Relaxed structures from a DFT study of HCl adsorbed on Si-terminated tetragonal MoSi2(112) precovered with 3.2 Cl per nm²

They can include metastable forms and reference structures, such as a clean host or a free molecule. Learned potentials proposed many of the starting structures, and made any amorphous part.

A slab (Cl5HMo24Si60), relaxed in rev-vdW-DF2 with the first 48 atoms held:
90
Lattice="12.8556 0 0 -3.222 9.6417 0 0 0 25" pbc="T T F"
Si 3.178 3.18 6
Si 9.606 3.18 6
Si -0.039 6.394 6
Si 6.389 6.394 6
Si 3.172 9.608 6
Si 9.6 9.608 6
Si 5.609 2.397 6.673
Si 12.036 2.397 6.673
Si 2.392 5.611 6.673
Si 8.82 5.611 6.673
Si -0.825 8.825 6.673
Si 5.603 8.825 6.673
Mo 1.581 1.583 7.321
Mo 8.009 1.583 7.321
Mo 4.793 4.797 7.321
Mo 11.22 4.797 7.321
Mo 1.576 8.011 7.321
Mo 8.004 8.011 7.321
Si 3.982 0.769 7.968
Si 10.41 0.769 7.968
Si 0.765 3.983 7.968
Si 7.193 3.983 7.968
Si 3.977 7.197 7.968
Si 10.404 7.197 7.968
Si 3.196 3.199 8.641
Si 9.624 3.199 8.641
Si -0.02 6.413 8.641
Si 6.407 6.413 8.641
Si 3.191 9.627 8.641
Si 9.619 9.627 8.641
Mo 5.597 2.385 9.289
Mo 12.024 2.385 9.289
Mo 2.38 5.599 9.289
Mo 8.808 5.599 9.289
Mo -0.836 8.813 9.289
Mo 5.591 8.813 9.289
Si 1.57 1.571 9.937
Si 7.997 1.571 9.937
Si 4.781 4.785 9.937
Si 11.209 4.785 9.937
Si 1.564 7.999 9.937
Si 7.992 7.999 9.937
Si 4 0.787 10.609
Si 10.428 0.787 10.609
Si 0.784 4.001 10.609
Si 7.212 4.001 10.609
Si 3.995 7.215 10.609
Si 10.423 7.215 10.609
Mo 3.194 3.198 11.255
Mo 9.625 3.197 11.252
Mo -0.027 6.411 11.254
Mo 6.399 6.413 11.254
Mo 3.191 9.619 11.256
Mo 9.62 9.62 11.255
Si 5.61 2.402 11.846
Si 2.399 5.616 11.844
Si 8.829 5.617 11.837
Si 12.041 2.4 11.853
Si -0.823 8.828 11.855
Si 5.603 8.829 11.853
Si 4.799 4.786 12.743
Si 11.231 4.785 12.743
Si 7.993 8.014 12.747
Si 1.577 1.577 12.776
Si 8.006 1.575 12.766
Si 1.563 8.013 12.753
Mo 4.01 0.794 13.134
Mo 10.437 0.792 13.131
Mo 7.225 4.009 13.126
Mo 0.798 4.011 13.151
Mo 4.012 7.232 13.169
Mo 10.435 7.228 13.166
Si 9.617 3.152 13.848
Si 6.39 6.389 13.846
Si 3.172 9.6 13.85
Si 9.596 9.6 13.848
Si 3.2 3.151 13.856
Si -0.048 6.401 13.85
Si 2.439 5.633 14.298
Si 8.869 5.613 14.308
Si 5.72 2.39 14.427
Si -0.742 2.393 14.454
Si -0.76 8.873 14.467
Si 5.699 8.853 14.467
Cl -0.743 2.436 16.55
Cl 5.797 2.502 16.561
Cl -0.761 8.874 16.563
Cl 5.685 8.86 16.563
H 7.423 4.146 16.881
Cl 8.321 5.076 17.132

A slab (Cl5HMo24Si60), relaxed in rev-vdW-DF2 with the first 48 atoms held:
90
Lattice="12.8556 0 0 -3.222 9.6417 0 0 0 25" pbc="T T F"
Si 3.178 3.18 6
Si 9.606 3.18 6
Si -0.039 6.394 6
Si 6.389 6.394 6
Si 3.172 9.608 6
Si 9.6 9.608 6
Si 5.609 2.397 6.673
Si 12.036 2.397 6.673
Si 2.392 5.611 6.673
Si 8.82 5.611 6.673
Si -0.825 8.825 6.673
Si 5.603 8.825 6.673
Mo 1.581 1.583 7.321
Mo 8.009 1.583 7.321
Mo 4.793 4.797 7.321
Mo 11.22 4.797 7.321
Mo 1.576 8.011 7.321
Mo 8.004 8.011 7.321
Si 3.982 0.769 7.968
Si 10.41 0.769 7.968
Si 0.765 3.983 7.968
Si 7.193 3.983 7.968
Si 3.977 7.197 7.968
Si 10.404 7.197 7.968
Si 3.196 3.199 8.641
Si 9.624 3.199 8.641
Si -0.02 6.413 8.641
Si 6.407 6.413 8.641
Si 3.191 9.627 8.641
Si 9.619 9.627 8.641
Mo 5.597 2.385 9.289
Mo 12.024 2.385 9.289
Mo 2.38 5.599 9.289
Mo 8.808 5.599 9.289
Mo -0.836 8.813 9.289
Mo 5.591 8.813 9.289
Si 1.57 1.571 9.937
Si 7.997 1.571 9.937
Si 4.781 4.785 9.937
Si 11.209 4.785 9.937
Si 1.564 7.999 9.937
Si 7.992 7.999 9.937
Si 4 0.787 10.609
Si 10.428 0.787 10.609
Si 0.784 4.001 10.609
Si 7.212 4.001 10.609
Si 3.995 7.215 10.609
Si 10.423 7.215 10.609
Mo 3.188 3.2 11.253
Mo 9.622 3.198 11.254
Mo -0.027 6.407 11.257
Mo 6.407 6.409 11.254
Mo 3.19 9.627 11.253
Mo 9.62 9.618 11.255
Si 12.04 2.409 11.838
Si 8.823 5.616 11.846
Si 5.604 8.827 11.846
Si 5.614 2.401 11.853
Si 2.399 5.613 11.855
Si -0.823 8.83 11.856
Si 1.594 1.569 12.745
Si 11.222 4.796 12.726
Si 7.99 8.014 12.745
Si 8 1.579 12.77
Si 4.786 4.789 12.775
Si 1.575 8.001 12.768
Mo 4.012 0.793 13.131
Mo 10.437 0.795 13.124
Mo 4.003 7.223 13.134
Mo 0.803 4.017 13.165
Mo 7.221 4.01 13.15
Mo -2.415 7.231 13.167
Si 3.18 3.167 13.845
Si -0.024 6.383 13.845
Si 9.617 3.157 13.855
Si 6.367 6.404 13.855
Si 3.163 9.6 13.851
Si 9.611 9.577 13.852
Si -0.708 2.351 14.306
Si 8.86 5.633 14.299
Si 5.628 8.89 14.426
Si 5.637 2.438 14.455
Si 2.474 5.652 14.472
Si -0.662 8.797 14.469
Cl 5.67 2.452 16.55
Cl 2.459 5.641 16.567
Cl -0.714 8.826 16.563
Cl 5.73 8.975 16.558
H 10.601 0.94 16.882
Cl 11.537 1.829 17.14

A slab (Cl5HMo24Si60), relaxed in rev-vdW-DF2 with the first 48 atoms held:
90
Lattice="12.8556 0 0 -3.222 9.6417 0 0 0 25" pbc="T T F"
Si 3.178 3.18 6
Si 9.606 3.18 6
Si -0.039 6.394 6
Si 6.389 6.394 6
Si 3.172 9.608 6
Si 9.6 9.608 6
Si 5.609 2.397 6.673
Si 12.036 2.397 6.673
Si 2.392 5.611 6.673
Si 8.82 5.611 6.673
Si -0.825 8.825 6.673
Si 5.603 8.825 6.673
Mo 1.581 1.583 7.321
Mo 8.009 1.583 7.321
Mo 4.793 4.797 7.321
Mo 11.22 4.797 7.321
Mo 1.576 8.011 7.321
Mo 8.004 8.011 7.321
Si 3.982 0.769 7.968
Si 10.41 0.769 7.968
Si 0.765 3.983 7.968
Si 7.193 3.983 7.968
Si 3.977 7.197 7.968
Si 10.404 7.197 7.968
Si 3.196 3.199 8.641
Si 9.624 3.199 8.641
Si -0.02 6.413 8.641
Si 6.407 6.413 8.641
Si 3.191 9.627 8.641
Si 9.619 9.627 8.641
Mo 5.597 2.385 9.289
Mo 12.024 2.385 9.289
Mo 2.38 5.599 9.289
Mo 8.808 5.599 9.289
Mo -0.836 8.813 9.289
Mo 5.591 8.813 9.289
Si 1.57 1.571 9.937
Si 7.997 1.571 9.937
Si 4.781 4.785 9.937
Si 11.209 4.785 9.937
Si 1.564 7.999 9.937
Si 7.992 7.999 9.937
Si 4 0.787 10.609
Si 10.428 0.787 10.609
Si 0.784 4.001 10.609
Si 7.212 4.001 10.609
Si 3.995 7.215 10.609
Si 10.423 7.215 10.609
Mo 9.621 3.195 11.247
Mo 3.189 3.2 11.252
Mo -0.026 6.407 11.256
Mo 6.408 6.41 11.253
Mo 3.191 9.627 11.252
Mo 9.617 9.618 11.254
Si 12.042 2.404 11.843
Si 8.824 5.615 11.846
Si 5.607 8.829 11.849
Si 5.616 2.401 11.852
Si 2.4 5.613 11.852
Si -0.823 8.832 11.854
Si 11.218 4.792 12.729
Si 1.588 1.569 12.757
Si 8.003 1.582 12.77
Si 4.785 4.79 12.777
Si 1.571 8.002 12.772
Si 7.993 8.016 12.75
Mo 4.013 0.795 13.129
Mo 10.439 0.8 13.142
Mo 7.223 4.011 13.149
Mo 4.002 7.223 13.129
Mo 0.805 4.02 13.166
Mo -2.414 7.231 13.165
Si 3.181 3.172 13.843
Si -0.029 6.39 13.844
Si 3.159 9.603 13.846
Si 9.609 3.17 13.859
Si 6.366 6.408 13.853
Si 9.616 9.586 13.853
Si -0.75 2.405 14.3
Si 8.859 5.635 14.302
Si 5.605 8.889 14.435
Si 5.63 2.449 14.457
Si 2.454 5.678 14.469
Si -0.686 8.82 14.467
Cl 5.665 2.455 16.549
Cl 2.451 5.668 16.56
Cl -0.721 8.843 16.56
Cl 5.621 8.905 16.565
H 9.409 1.462 17.009
Cl 9.787 2.696 17.231

A slab (Cl5HMo24Si60), relaxed in rev-vdW-DF2 with the first 48 atoms held:
90
Lattice="12.8556 0 0 -3.222 9.6417 0 0 0 25" pbc="T T F"
Si 3.178 3.18 6
Si 9.606 3.18 6
Si -0.039 6.394 6
Si 6.389 6.394 6
Si 3.172 9.608 6
Si 9.6 9.608 6
Si 5.609 2.397 6.673
Si 12.036 2.397 6.673
Si 2.392 5.611 6.673
Si 8.82 5.611 6.673
Si -0.825 8.825 6.673
Si 5.603 8.825 6.673
Mo 1.581 1.583 7.321
Mo 8.009 1.583 7.321
Mo 4.793 4.797 7.321
Mo 11.22 4.797 7.321
Mo 1.576 8.011 7.321
Mo 8.004 8.011 7.321
Si 3.982 0.769 7.968
Si 10.41 0.769 7.968
Si 0.765 3.983 7.968
Si 7.193 3.983 7.968
Si 3.977 7.197 7.968
Si 10.404 7.197 7.968
Si 3.196 3.199 8.641
Si 9.624 3.199 8.641
Si -0.02 6.413 8.641
Si 6.407 6.413 8.641
Si 3.191 9.627 8.641
Si 9.619 9.627 8.641
Mo 5.597 2.385 9.289
Mo 12.024 2.385 9.289
Mo 2.38 5.599 9.289
Mo 8.808 5.599 9.289
Mo -0.836 8.813 9.289
Mo 5.591 8.813 9.289
Si 1.57 1.571 9.937
Si 7.997 1.571 9.937
Si 4.781 4.785 9.937
Si 11.209 4.785 9.937
Si 1.564 7.999 9.937
Si 7.992 7.999 9.937
Si 4 0.787 10.609
Si 10.428 0.787 10.609
Si 0.784 4.001 10.609
Si 7.212 4.001 10.609
Si 3.995 7.215 10.609
Si 10.423 7.215 10.609
Mo 3.197 3.197 11.249
Mo 9.622 3.197 11.254
Mo -0.028 6.412 11.255
Mo 6.402 6.41 11.253
Mo 3.193 9.621 11.257
Mo 9.619 9.619 11.254
Si 5.614 2.4 11.849
Si 2.393 5.622 11.837
Si 8.826 5.618 11.844
Si 12.04 2.403 11.855
Si -0.825 8.829 11.853
Si 5.605 8.83 11.854
Si 4.804 4.785 12.733
Si 11.23 4.782 12.748
Si 1.575 1.57 12.767
Si 8.01 1.576 12.768
Si 1.568 8.009 12.759
Si 7.994 8.009 12.755
Mo 4.01 0.791 13.128
Mo 10.439 0.792 13.13
Mo 0.802 4.009 13.142
Mo 7.224 4.011 13.153
Mo -2.416 7.231 13.167
Mo 4.012 7.229 13.157
Si 3.198 3.131 13.837
Si 6.389 6.391 13.849
Si 9.604 9.59 13.848
Si 9.634 3.138 13.855
Si -0.029 6.379 13.853
Si 3.177 9.592 13.851
Si 2.538 5.545 14.3
Si 8.907 5.594 14.297
Si 5.702 2.373 14.436
Si -0.684 2.356 14.456
Si -0.693 8.813 14.464
Si 5.713 8.828 14.466
Cl -0.686 2.402 16.551
Cl 5.641 2.444 16.571
Cl -0.709 8.844 16.56
Cl 5.703 8.838 16.561
H 4.035 4.052 16.958
Cl 3.096 4.942 17.191
